Relaxed structures from a DFT study of these cases:
- the reaction Al(SCH3)2* + F* + CH3SH(g) → Al(SCH3)3* + HF(g) at the added Al atom (originally bonded to 5 F) on α-AlF3(01-12) with one added AlF3 unit
- the reaction Al(SCH3)3* → Al(SCH3)3(g) at the added Al atom (originally bonded to 5 F) on α-AlF3(01-12) with one added AlF3 unit
- the reaction Al* + 3 F* → AlF3(g) at the added Al atom (originally bonded to 5 F) on α-AlF3(01-12) with one added AlF3 unit
- the reaction Al* + 3 F* + 3 CH3SH(g) → Al(SCH3)3(g) + 3 HF(g) at the added Al atom (originally bonded to 5 F) on α-AlF3(01-12) with one added AlF3 unit
- the etch reaction AlF3(s) + 3 CH3SH(g) → Al(SCH3)3(g) + 3 HF(g) of bulk AlF3 (R-3c)
- the added Al atom (originally bonded to 5 F) carrying 2 SCH3 (the surface has 2 F fewer) on α-AlF3(01-12) with one added AlF3 unit
- the added Al atom (originally bonded to 5 F) carrying 3 SCH3 (the surface has 3 F fewer) on α-AlF3(01-12) with one added AlF3 unit

They can include metastable forms and reference structures, such as a clean host or a free molecule. Learned potentials proposed many of the starting structures, and made any amorphous part.

A slab (49 Al, 3 C, 144 F, 9 H and 3 S atoms), relaxed in r2SCAN+rVV10 with the first 56 atoms held:
208
Lattice="13.872 0 0 0.5614 13.8607 0 0 0 32.5" pbc="T T F"
F 6.68 0.451 6
F 13.616 0.451 6.001
F 3.353 3.916 6
F 10.285 3.914 6.001
F 6.958 7.379 6.001
F 13.898 7.383 6
F 3.633 10.847 6
F 10.57 10.849 6.001
F 1.965 0.369 7.363
F 8.901 0.369 7.363
F 3.991 1.794 7.396
F 10.927 1.794 7.397
F 5.574 3.834 7.363
F 12.509 3.834 7.362
F 0.663 5.26 7.395
F 7.6 5.259 7.396
F 2.246 7.3 7.363
F 9.181 7.299 7.362
F 4.272 8.725 7.396
F 11.207 8.725 7.395
F 5.854 10.765 7.363
F 12.791 10.765 7.363
F 0.944 12.19 7.396
F 7.88 12.19 7.396
Al 0.153 0.141 7.579
Al 7.089 0.141 7.579
Al 3.762 3.606 7.579
Al 10.697 3.606 7.58
Al 0.434 7.072 7.579
Al 7.37 7.071 7.579
Al 4.042 10.536 7.579
Al 10.978 10.537 7.579
Al 3.605 0.18 7.966
Al 10.541 0.18 7.967
Al 0.277 3.646 7.966
Al 7.214 3.645 7.967
Al 3.886 7.111 7.966
Al 10.822 7.111 7.965
Al 0.559 10.576 7.966
Al 7.494 10.576 7.966
F 6.93 1.913 8.076
F 13.866 1.913 8.076
F 2.002 3.298 8.083
F 8.938 3.297 8.086
F 3.603 5.378 8.076
F 10.539 5.378 8.075
F 5.611 6.763 8.085
F 12.546 6.763 8.082
F 7.211 8.843 8.075
F 14.147 8.843 8.077
F 2.283 10.227 8.084
F 9.219 10.228 8.083
F 3.883 12.308 8.076
F 10.819 12.308 8.077
F 5.891 13.693 8.084
F 12.827 13.693 8.084
F 11.052 3.346 9.42
F 0.809 6.814 9.412
F 7.745 6.805 9.426
F 4.419 10.253 9.418
F 11.353 10.271 9.424
F 8.045 13.731 9.417
F 4.109 3.35 9.454
F 1.075 13.766 9.47
F 3.292 0.616 9.603
F 10.256 0.608 9.622
F 6.934 4.067 9.621
F 13.871 4.055 9.612
F 3.564 7.529 9.614
F 10.496 7.539 9.611
F 7.178 10.996 9.616
F 14.118 10.984 9.62
F 5.479 0.592 10.844
F 4.569 12.389 10.832
F 7.646 2.012 10.891
F 9.072 4.085 10.932
F 4.271 5.472 10.894
F 11.2 5.49 10.885
F 5.728 7.523 10.87
F 12.658 7.555 10.872
F 0.94 8.937 10.899
F 7.872 8.942 10.894
F 2.407 10.976 10.883
F 9.34 10.994 10.877
F 11.501 12.413 10.882
F 12.412 0.607 10.964
F 0.683 2.016 10.993
F 2.132 4.054 11.015
Al 7.226 0.276 11.131
Al 10.812 3.742 11.142
Al 0.538 7.209 11.127
Al 7.474 7.2 11.143
Al 4.158 10.661 11.133
Al 11.095 10.678 11.139
Al 0.293 0.264 11.243
Al 3.903 3.726 11.208
Al 3.763 0.259 11.304
Al 0.39 3.755 11.343
Al 4.012 7.197 11.344
Al 10.945 7.221 11.343
Al 10.692 0.284 11.36
Al 7.362 3.739 11.371
Al 0.692 10.665 11.362
Al 7.627 10.674 11.35
F 12.511 3.399 11.537
F 13.989 5.527 11.543
F 3.517 2.006 11.632
F 10.409 2.047 11.624
F 5.636 3.37 11.582
F 7.091 5.503 11.625
F 2.254 6.879 11.605
F 9.193 6.89 11.614
F 3.771 8.966 11.611
F 10.691 8.982 11.613
F 12.805 10.342 11.617
F 5.874 10.35 11.617
F 7.385 12.439 11.615
F 14.319 12.409 11.629
F 2.594 13.772 11.602
F 9.496 13.803 11.608
F 6.915 0.744 12.872
F 3.774 4.175 12.939
F 10.615 4.211 12.91
F 14.086 7.597 12.892
F 7.151 7.654 12.886
F 3.849 11.134 12.878
F 10.775 11.149 12.876
F 0.075 0.621 12.997
F 4.79 13.75 12.992
F 7.741 3.491 13.106
F 0.518 3.676 13.092
F 4.411 6.955 13.06
F 11.328 6.958 13.065
F 1.08 10.344 13.079
F 8.01 10.392 13.074
F 11.615 13.859 13.078
F 2.234 0.646 14.338
F 4.376 2.051 14.258
F 2.354 7.553 14.348
F 9.08 0.64 14.432
F 11.236 2.164 14.39
F 9.291 7.604 14.39
F 4.519 9.065 14.438
F 11.457 9.088 14.411
F 5.994 11.022 14.42
F 12.932 11.025 14.405
F 1.27 12.467 14.379
F 8.181 12.53 14.387
Al 7.348 0.406 14.51
F 5.763 4.096 14.543
F 7.866 5.615 14.51
Al 7.551 7.348 14.539
Al 0.619 7.359 14.549
Al 4.249 10.804 14.527
Al 11.189 10.829 14.522
F 2.273 3.41 14.646
Al 10.911 3.887 14.58
Al 3.964 0.364 14.731
Al 4.021 3.787 14.695
Al 0.474 0.344 14.777
F 0.889 5.614 14.751
Al 10.861 0.402 14.9
Al 0.561 3.809 14.919
F 12.631 4.166 14.89
Al 4.114 7.295 14.879
Al 11.04 7.355 14.892
Al 0.83 10.798 14.912
Al 7.766 10.792 14.905
F 0.109 2.099 14.953
Al 7.493 3.848 14.977
F 5.718 0.042 15.086
F 12.604 0.023 15.081
F 9.297 3.525 15.124
F 3.772 5.523 15.065
F 10.694 5.566 15.096
F 5.92 7.023 15.114
F 12.844 7.052 15.102
F 2.639 10.488 15.14
F 9.561 10.485 15.102
F 4.159 12.477 15.132
F 7.194 2.03 15.158
F 0.522 8.988 15.163
F 7.432 8.996 15.151
F 11.056 12.46 15.155
F 3.748 0.896 16.404
F 3.873 3.32 16.426
F 10.576 0.861 16.482
F 3.759 7.686 16.464
F 10.757 7.752 16.485
F 0.482 11.179 16.498
F 7.472 11.245 16.481
F 7.292 4.203 16.592
S 1.171 0.284 17.027
H 2.428 5.626 17.082
S 0.895 3.717 17.232
Al 2.697 2.126 17.335
H 12.914 1.345 17.593
C 1.65 5.292 17.763
H 0.86 6.037 17.846
H 13.526 13.462 17.944
C 13.521 0.535 17.988
H 5.592 2.81 18.425
H 5.431 1.048 18.688
H 2.086 5.118 18.744
H 13.81 0.746 19.015
C 5.213 2.036 19.091
S 3.411 2.233 19.392
H 5.699 2.134 20.058

A slab (49 Al, 3 C, 144 F, 9 H and 3 S atoms), relaxed in r2SCAN+rVV10 with the first 56 atoms held:
208
Lattice="13.872 0 0 0.5614 13.8607 0 0 0 32.5" pbc="T T F"
F 6.68 0.451 6
F 13.616 0.451 6.001
F 3.353 3.916 6
F 10.285 3.914 6.001
F 6.958 7.379 6.001
F 13.898 7.383 6
F 3.633 10.847 6
F 10.57 10.849 6.001
F 1.965 0.369 7.363
F 8.901 0.369 7.363
F 3.991 1.794 7.396
F 10.927 1.794 7.397
F 5.574 3.834 7.363
F 12.509 3.834 7.362
F 0.663 5.26 7.395
F 7.6 5.259 7.396
F 2.246 7.3 7.363
F 9.181 7.299 7.362
F 4.272 8.725 7.396
F 11.207 8.725 7.395
F 5.854 10.765 7.363
F 12.791 10.765 7.363
F 0.944 12.19 7.396
F 7.88 12.19 7.396
Al 0.153 0.141 7.579
Al 7.089 0.141 7.579
Al 3.762 3.606 7.579
Al 10.697 3.606 7.58
Al 0.434 7.072 7.579
Al 7.37 7.071 7.579
Al 4.042 10.536 7.579
Al 10.978 10.537 7.579
Al 3.605 0.18 7.966
Al 10.541 0.18 7.967
Al 0.277 3.646 7.966
Al 7.214 3.645 7.967
Al 3.886 7.111 7.966
Al 10.822 7.111 7.965
Al 0.559 10.576 7.966
Al 7.494 10.576 7.966
F 6.93 1.913 8.076
F 13.866 1.913 8.076
F 2.002 3.298 8.083
F 8.938 3.297 8.086
F 3.603 5.378 8.076
F 10.539 5.378 8.075
F 5.611 6.763 8.085
F 12.546 6.763 8.082
F 7.211 8.843 8.075
F 14.147 8.843 8.077
F 2.283 10.227 8.084
F 9.219 10.228 8.083
F 3.883 12.308 8.076
F 10.819 12.308 8.077
F 5.891 13.693 8.084
F 12.827 13.693 8.084
F 11.051 3.347 9.42
F 0.81 6.814 9.412
F 7.745 6.804 9.426
F 4.419 10.253 9.418
F 11.353 10.27 9.423
F 8.044 13.73 9.417
F 4.107 3.35 9.456
F 1.075 13.765 9.47
F 3.293 0.615 9.605
F 10.256 0.608 9.621
F 6.934 4.067 9.621
F 13.874 4.056 9.612
F 3.564 7.528 9.614
F 10.496 7.539 9.611
F 7.177 10.996 9.616
F 14.118 10.984 9.62
F 5.479 0.591 10.846
F 4.57 12.388 10.835
F 7.645 2.011 10.89
F 9.072 4.085 10.934
F 4.27 5.471 10.896
F 11.2 5.491 10.884
F 5.728 7.522 10.87
F 12.658 7.555 10.872
F 0.94 8.937 10.898
F 7.873 8.942 10.892
F 2.408 10.976 10.884
F 9.34 10.995 10.876
F 11.501 12.413 10.881
F 12.413 0.607 10.962
F 0.684 2.015 10.992
F 2.132 4.054 11.022
Al 7.226 0.275 11.132
Al 10.812 3.743 11.142
Al 0.538 7.209 11.126
Al 7.474 7.2 11.143
Al 4.158 10.661 11.133
Al 11.095 10.678 11.138
Al 0.294 0.264 11.241
Al 3.904 3.725 11.212
Al 3.763 0.259 11.307
Al 0.389 3.755 11.344
Al 4.012 7.196 11.345
Al 10.945 7.221 11.343
Al 10.692 0.284 11.359
Al 7.361 3.738 11.371
Al 0.692 10.665 11.361
Al 7.628 10.674 11.35
F 12.511 3.397 11.532
F 13.989 5.527 11.544
F 3.516 2.005 11.635
F 10.409 2.046 11.623
F 5.636 3.368 11.579
F 7.091 5.503 11.624
F 2.253 6.879 11.605
F 9.193 6.891 11.614
F 3.771 8.965 11.612
F 10.691 8.983 11.612
F 5.875 10.349 11.617
F 12.805 10.342 11.617
F 7.386 12.438 11.616
F 14.32 12.408 11.629
F 2.594 13.772 11.602
F 9.497 13.802 11.608
F 6.915 0.742 12.874
F 3.781 4.173 12.945
F 10.621 4.211 12.908
F 14.087 7.598 12.891
F 7.151 7.658 12.884
F 3.849 11.133 12.878
F 10.775 11.149 12.875
F 0.076 0.623 12.996
F 4.789 13.75 12.996
F 7.735 3.485 13.105
F 0.509 3.675 13.092
F 4.411 6.953 13.061
F 11.329 6.96 13.065
F 1.08 10.342 13.078
F 8.012 10.394 13.074
F 11.616 13.858 13.075
F 2.235 0.642 14.343
F 4.372 2.048 14.269
F 9.081 0.642 14.427
F 11.241 2.164 14.386
F 2.356 7.552 14.351
F 9.292 7.604 14.394
F 4.522 9.062 14.439
F 11.458 9.089 14.411
F 5.995 11.021 14.418
F 12.933 11.026 14.407
F 1.269 12.465 14.376
F 8.181 12.53 14.394
Al 7.349 0.408 14.512
F 7.867 5.614 14.485
Al 7.552 7.345 14.536
Al 0.621 7.358 14.548
Al 4.251 10.801 14.526
Al 11.189 10.829 14.522
F 2.27 3.409 14.639
Al 10.913 3.887 14.579
F 5.76 4.09 14.556
Al 3.964 0.361 14.738
Al 4.019 3.784 14.704
F 0.89 5.613 14.75
Al 0.471 0.342 14.773
Al 10.86 0.403 14.895
Al 0.561 3.809 14.919
F 12.631 4.166 14.899
Al 4.116 7.292 14.881
Al 11.041 7.355 14.893
Al 0.83 10.797 14.911
Al 7.766 10.789 14.905
F 0.109 2.098 14.955
Al 7.496 3.85 14.975
F 5.718 0.042 15.089
F 12.602 0.021 15.077
F 9.3 3.521 15.113
F 3.77 5.52 15.071
F 10.695 5.566 15.094
F 5.922 7.017 15.113
F 12.846 7.051 15.102
F 7.431 8.993 15.148
F 2.641 10.485 15.138
F 9.561 10.485 15.103
F 4.161 12.472 15.137
F 7.196 2.03 15.164
F 0.523 8.987 15.163
F 11.054 12.461 15.152
F 3.748 0.885 16.415
F 3.849 3.314 16.436
F 10.576 0.863 16.477
F 3.765 7.684 16.467
F 10.764 7.755 16.486
F 0.487 11.178 16.499
F 7.468 11.236 16.483
F 7.318 4.232 16.583
S 1.16 0.283 17.021
H 2.47 5.6 17.126
S 0.893 3.72 17.233
Al 2.682 2.115 17.334
H 12.878 1.314 17.535
C 1.639 5.303 17.759
H 0.859 6.063 17.759
C 13.525 0.571 17.993
H 13.564 13.48 18.056
H 1.994 5.17 18.779
H 5.125 0.604 19.029
H 13.834 0.899 18.983
H 4.138 13.58 19.095
S 3.254 2.12 19.438
C 4.161 0.529 19.528
H 4.323 0.322 20.583

A slab (49 Al, 3 C, 144 F, 9 H and 3 S atoms), relaxed in r2SCAN+rVV10 with the first 56 atoms held:
208
Lattice="13.872 0 0 0.5614 13.8607 0 0 0 32.5" pbc="T T F"
F 6.68 0.451 6
F 13.616 0.451 6.001
F 3.353 3.916 6
F 10.285 3.914 6.001
F 6.958 7.379 6.001
F 13.898 7.383 6
F 3.633 10.847 6
F 10.57 10.849 6.001
F 1.965 0.369 7.363
F 8.901 0.369 7.363
F 3.991 1.794 7.396
F 10.927 1.794 7.397
F 5.574 3.834 7.363
F 12.509 3.834 7.362
F 0.663 5.26 7.395
F 7.6 5.259 7.396
F 2.246 7.3 7.363
F 9.181 7.299 7.362
F 4.272 8.725 7.396
F 11.207 8.725 7.395
F 5.854 10.765 7.363
F 12.791 10.765 7.363
F 0.944 12.19 7.396
F 7.88 12.19 7.396
Al 0.153 0.141 7.579
Al 7.089 0.141 7.579
Al 3.762 3.606 7.579
Al 10.697 3.606 7.58
Al 0.434 7.072 7.579
Al 7.37 7.071 7.579
Al 4.042 10.536 7.579
Al 10.978 10.537 7.579
Al 3.605 0.18 7.966
Al 10.541 0.18 7.967
Al 0.277 3.646 7.966
Al 7.214 3.645 7.967
Al 3.886 7.111 7.966
Al 10.822 7.111 7.965
Al 0.559 10.576 7.966
Al 7.494 10.576 7.966
F 6.93 1.913 8.076
F 13.866 1.913 8.076
F 2.002 3.298 8.083
F 8.938 3.297 8.086
F 3.603 5.378 8.076
F 10.539 5.378 8.075
F 5.611 6.763 8.085
F 12.546 6.763 8.082
F 7.211 8.843 8.075
F 14.147 8.843 8.077
F 2.283 10.227 8.084
F 9.219 10.228 8.083
F 3.883 12.308 8.076
F 10.819 12.308 8.077
F 5.891 13.693 8.084
F 12.827 13.693 8.084
F 11.074 3.346 9.421
F 0.807 6.811 9.415
F 7.75 6.806 9.422
F 4.418 10.259 9.419
F 11.351 10.271 9.422
F 8.038 13.731 9.417
F 4.117 3.355 9.463
F 1.074 13.762 9.464
F 3.29 0.608 9.608
F 10.244 0.613 9.617
F 13.862 4.046 9.617
F 6.919 4.076 9.614
F 3.564 7.521 9.615
F 10.501 7.54 9.612
F 7.172 11.003 9.613
F 14.114 10.982 9.617
F 5.467 0.592 10.849
F 12.403 0.606 10.946
F 7.632 2.015 10.874
F 9.078 4.084 10.891
F 4.275 5.471 10.931
F 11.209 5.495 10.881
F 5.73 7.526 10.856
F 12.661 7.552 10.881
F 0.937 8.934 10.897
F 7.875 8.952 10.88
F 2.402 10.979 10.881
F 9.335 11 10.871
F 4.567 12.393 10.852
F 11.489 12.417 10.877
F 0.678 2.012 10.989
F 2.141 4.057 10.979
Al 7.213 0.282 11.129
Al 10.822 3.749 11.137
Al 0.542 7.205 11.131
Al 7.477 7.209 11.135
Al 4.153 10.665 11.134
Al 11.088 10.681 11.135
Al 0.284 0.26 11.23
Al 3.902 3.725 11.228
Al 3.754 0.261 11.321
Al 7.366 3.746 11.347
Al 4.017 7.203 11.345
Al 10.947 7.224 11.346
Al 7.622 10.681 11.346
Al 10.681 0.289 11.35
Al 0.41 3.753 11.351
Al 0.686 10.662 11.357
F 3.511 2.004 11.635
F 10.417 2.055 11.616
F 5.639 3.382 11.598
F 12.527 3.419 11.589
F 7.1 5.509 11.616
F 14 5.521 11.556
F 2.258 6.882 11.608
F 9.194 6.896 11.613
F 3.766 8.972 11.603
F 10.689 8.985 11.611
F 12.798 10.344 11.612
F 5.871 10.351 11.616
F 7.379 12.445 11.614
F 14.311 12.405 11.619
F 2.582 13.772 11.606
F 9.484 13.818 11.606
F 6.886 0.755 12.873
F 10.579 4.227 12.889
F 14.092 7.588 12.896
F 7.156 7.69 12.868
F 3.838 11.136 12.879
F 10.764 11.149 12.871
F 0.042 0.614 12.977
F 3.722 4.119 12.973
F 4.768 13.783 13.026
F 11.027 0.005 13.066
F 7.789 3.471 13.063
F 0.67 3.666 13.093
F 4.431 6.992 13.054
F 11.321 6.964 13.072
F 1.068 10.333 13.072
F 8.005 10.415 13.071
F 2.19 0.646 14.34
F 2.36 7.58 14.344
F 9.047 0.657 14.414
F 4.361 2.063 14.356
F 11.231 2.17 14.381
F 5.804 4.132 14.424
F 7.898 5.64 14.366
F 9.3 7.624 14.424
F 4.53 9.082 14.448
F 11.451 9.094 14.427
F 5.982 11.047 14.416
F 12.915 11.032 14.392
F 1.239 12.456 14.351
F 8.14 12.558 14.405
Al 7.311 0.437 14.515
Al 10.922 3.897 14.547
Al 7.558 7.364 14.516
Al 4.238 10.815 14.529
Al 11.174 10.834 14.518
Al 0.632 7.354 14.553
Al 0.428 0.33 14.748
F 12.654 4.184 14.736
Al 3.91 0.379 14.784
Al 4.082 3.819 14.756
F 0.913 5.614 14.789
Al 10.822 0.411 14.881
F 0.111 2.093 14.911
F 2.32 3.443 14.86
Al 0.571 3.804 14.924
Al 7.526 3.896 14.884
Al 4.126 7.319 14.876
Al 11.052 7.356 14.905
Al 0.812 10.791 14.9
Al 7.749 10.807 14.904
F 3.772 5.567 14.999
F 12.56 0.026 15.051
F 5.687 0.091 15.142
F 7.189 2.08 15.143
F 9.308 3.534 15.091
F 10.712 5.561 15.107
F 5.941 7.02 15.107
F 12.853 7.045 15.097
F 7.419 9.011 15.13
F 2.624 10.49 15.132
F 9.544 10.498 15.096
F 4.138 12.478 15.143
F 11.028 12.468 15.143
F 0.51 8.985 15.159
F 3.579 0.837 16.457
F 10.528 0.869 16.463
F 7.346 4.372 16.475
F 3.774 7.693 16.465
F 10.79 7.74 16.505
F 0.451 11.166 16.485
F 7.458 11.239 16.486
S 1.011 0.17 17.011
S 4.096 3.587 17.127
H 5.772 1.815 17.235
S 0.62 3.64 17.253
H 2.086 5.608 17.293
Al 2.416 1.983 17.489
H 12.708 1.137 17.566
C 5.463 2.634 17.877
C 1.242 5.241 17.874
H 0.414 5.949 17.853
H 13.394 13.255 17.913
C 13.346 0.352 17.962
H 6.289 3.315 18.041
H 5.081 2.243 18.817
H 1.561 5.098 18.903
H 13.628 0.573 18.989
F 2.667 1.73 19.111

A slab (49 Al, 3 C, 144 F, 9 H and 3 S atoms), relaxed in r2SCAN+rVV10 with the first 56 atoms held:
208
Lattice="13.872 0 0 0.5614 13.8607 0 0 0 32.5" pbc="T T F"
F 6.68 0.451 6
F 13.616 0.451 6.001
F 3.353 3.916 6
F 10.285 3.914 6.001
F 6.958 7.379 6.001
F 13.898 7.383 6
F 3.633 10.847 6
F 10.57 10.849 6.001
F 1.965 0.369 7.363
F 8.901 0.369 7.363
F 3.991 1.794 7.396
F 10.927 1.794 7.397
F 5.574 3.834 7.363
F 12.509 3.834 7.362
F 0.663 5.26 7.395
F 7.6 5.259 7.396
F 2.246 7.3 7.363
F 9.181 7.299 7.362
F 4.272 8.725 7.396
F 11.207 8.725 7.395
F 5.854 10.765 7.363
F 12.791 10.765 7.363
F 0.944 12.19 7.396
F 7.88 12.19 7.396
Al 0.153 0.141 7.579
Al 7.089 0.141 7.579
Al 3.762 3.606 7.579
Al 10.697 3.606 7.58
Al 0.434 7.072 7.579
Al 7.37 7.071 7.579
Al 4.042 10.536 7.579
Al 10.978 10.537 7.579
Al 3.605 0.18 7.966
Al 10.541 0.18 7.967
Al 0.277 3.646 7.966
Al 7.214 3.645 7.967
Al 3.886 7.111 7.966
Al 10.822 7.111 7.965
Al 0.559 10.576 7.966
Al 7.494 10.576 7.966
F 6.93 1.913 8.076
F 13.866 1.913 8.076
F 2.002 3.298 8.083
F 8.938 3.297 8.086
F 3.603 5.378 8.076
F 10.539 5.378 8.075
F 5.611 6.763 8.085
F 12.546 6.763 8.082
F 7.211 8.843 8.075
F 14.147 8.843 8.077
F 2.283 10.227 8.084
F 9.219 10.228 8.083
F 3.883 12.308 8.076
F 10.819 12.308 8.077
F 5.891 13.693 8.084
F 12.827 13.693 8.084
F 11.05 3.345 9.417
F 0.81 6.809 9.413
F 7.745 6.805 9.426
F 4.421 10.254 9.417
F 11.354 10.27 9.424
F 8.043 13.731 9.418
F 4.109 3.35 9.455
F 1.072 13.762 9.471
F 3.294 0.617 9.604
F 10.259 0.607 9.622
F 6.933 4.067 9.621
F 13.874 4.064 9.61
F 3.566 7.528 9.615
F 10.495 7.54 9.61
F 7.179 10.996 9.616
F 14.116 10.989 9.618
F 5.479 0.594 10.848
F 4.572 12.39 10.834
F 7.645 2.012 10.891
F 9.072 4.086 10.931
F 4.269 5.472 10.893
F 11.2 5.49 10.882
F 5.729 7.522 10.875
F 12.659 7.547 10.864
F 0.943 8.939 10.888
F 7.874 8.943 10.892
F 2.41 10.979 10.877
F 9.342 10.993 10.88
F 11.502 12.412 10.882
F 12.413 0.606 10.974
F 0.682 2.01 10.977
F 2.131 4.051 11.018
Al 7.225 0.275 11.133
Al 10.81 3.742 11.139
Al 0.539 7.208 11.126
Al 7.476 7.201 11.143
Al 4.159 10.662 11.131
Al 11.097 10.678 11.14
Al 0.295 0.263 11.247
Al 3.904 3.727 11.209
Al 3.764 0.261 11.307
Al 0.389 3.748 11.337
Al 4.013 7.198 11.349
Al 10.948 7.22 11.342
Al 10.69 0.283 11.362
Al 7.362 3.739 11.371
Al 0.695 10.666 11.355
Al 7.629 10.674 11.351
F 12.509 3.398 11.523
F 3.516 2.008 11.633
F 10.407 2.047 11.621
F 5.636 3.371 11.583
F 7.093 5.503 11.624
F 13.998 5.522 11.565
F 2.254 6.882 11.607
F 9.196 6.89 11.614
F 3.771 8.968 11.611
F 10.697 8.981 11.613
F 5.875 10.35 11.617
F 12.81 10.34 11.617
F 7.385 12.438 11.615
F 14.322 12.407 11.634
F 2.595 13.771 11.6
F 9.495 13.801 11.605
F 6.919 0.741 12.876
F 3.775 4.182 12.94
F 10.625 4.214 12.907
F 14.085 7.633 12.876
F 7.16 7.656 12.885
F 3.846 11.137 12.876
F 10.779 11.145 12.878
F 0.089 0.613 13.008
F 4.786 13.755 12.997
F 7.746 3.488 13.104
F 0.506 3.597 13.079
F 4.404 6.95 13.064
F 11.338 6.962 13.064
F 1.093 10.363 13.076
F 8.012 10.395 13.075
F 11.602 13.852 13.078
F 2.227 0.643 14.34
F 4.376 2.059 14.261
F 9.079 0.638 14.448
F 11.242 2.162 14.363
F 2.358 7.554 14.379
F 9.303 7.604 14.394
F 4.525 9.061 14.415
F 11.472 9.091 14.425
F 5.996 11.022 14.422
F 12.939 11.038 14.393
F 8.176 12.53 14.397
Al 7.345 0.408 14.518
F 5.769 4.105 14.536
F 7.882 5.614 14.496
Al 0.622 7.347 14.525
Al 7.561 7.345 14.536
Al 4.253 10.796 14.52
Al 11.194 10.832 14.526
F 1.293 12.466 14.459
F 2.283 3.407 14.648
Al 10.915 3.879 14.577
F 0.876 5.599 14.559
Al 3.957 0.373 14.737
Al 4.031 3.799 14.693
Al 0.476 0.343 14.799
Al 10.865 0.404 14.902
Al 0.565 3.814 14.89
F 12.633 4.145 14.926
Al 4.122 7.293 14.893
Al 11.053 7.352 14.893
Al 0.827 10.776 14.903
Al 7.768 10.789 14.908
F 0.126 2.093 14.993
Al 7.5 3.851 14.972
F 5.711 0.047 15.089
F 12.604 0.015 15.055
F 9.304 3.519 15.122
F 3.77 5.525 15.081
F 10.705 5.561 15.09
F 5.932 7.013 15.103
F 12.857 7.034 15.103
F 0.51 8.98 15.131
F 7.437 8.992 15.148
F 2.644 10.476 15.146
F 9.565 10.485 15.1
F 4.157 12.472 15.131
F 7.191 2.036 15.156
F 11.057 12.461 15.164
F 3.724 0.901 16.402
F 3.894 3.326 16.432
F 10.603 0.897 16.475
F 3.814 7.722 16.475
F 10.771 7.742 16.488
F 0.465 11.113 16.499
F 7.471 11.231 16.485
F 7.302 4.221 16.584
S 0.965 0.547 17.14
S 1.097 4.007 17.138
Al 2.7 2.182 17.321
H 3.273 12.727 17.436
H 12.959 2.691 17.583
H 1.651 12.151 17.911
C 2.344 12.985 17.936
C 13.509 3.478 18.093
H 12.882 4.353 18.255
H 5.134 3.729 18.9
H 13.869 3.101 19.048
H 2.555 13.278 18.962
H 3.586 4.591 19.096
S 3.316 2.174 19.413
C 4.208 3.779 19.469
H 4.437 3.964 20.516

A molecule (1 Al, 3 C, 9 H and 3 S atoms), relaxed in r2SCAN+rVV10:
16
pbc="F F F"
Al 0 -0.006 0.001
S 1.015 -0.254 -1.903
C -0.429 -0.354 -3.031
H -0.03 -0.51 -4.03
H -1.073 -1.19 -2.768
H -0.999 0.572 -3.015
S -2.17 0.047 0.076
C -2.427 0.27 1.879
H -3.503 0.319 2.033
H -2.025 -0.572 2.438
H -1.975 1.195 2.226
S 1.155 0.187 1.83
C 2.857 0.087 1.151
H 3.532 0.142 2.002
H 3.015 -0.853 0.629
H 3.057 0.92 0.481

A molecule (1 Al, 3 C, 9 H and 3 S atoms), relaxed in r2SCAN+rVV10:
16
pbc="F F F"
Al 0.847 0.039 -0.363
S 1.831 0.244 1.565
C 0.731 -0.704 2.686
H 0.02 -1.317 2.136
H 0.194 -0.019 3.337
H 1.364 -1.353 3.286
S -1.308 -0.174 -0.596
C -1.972 0.496 0.975
H -2.835 1.108 0.722
H -1.239 1.111 1.491
H -2.287 -0.32 1.621
S 2.081 0.07 -2.145
C 0.819 0.186 -3.471
H 0.089 0.962 -3.257
H 1.353 0.437 -4.384
H 0.313 -0.767 -3.602
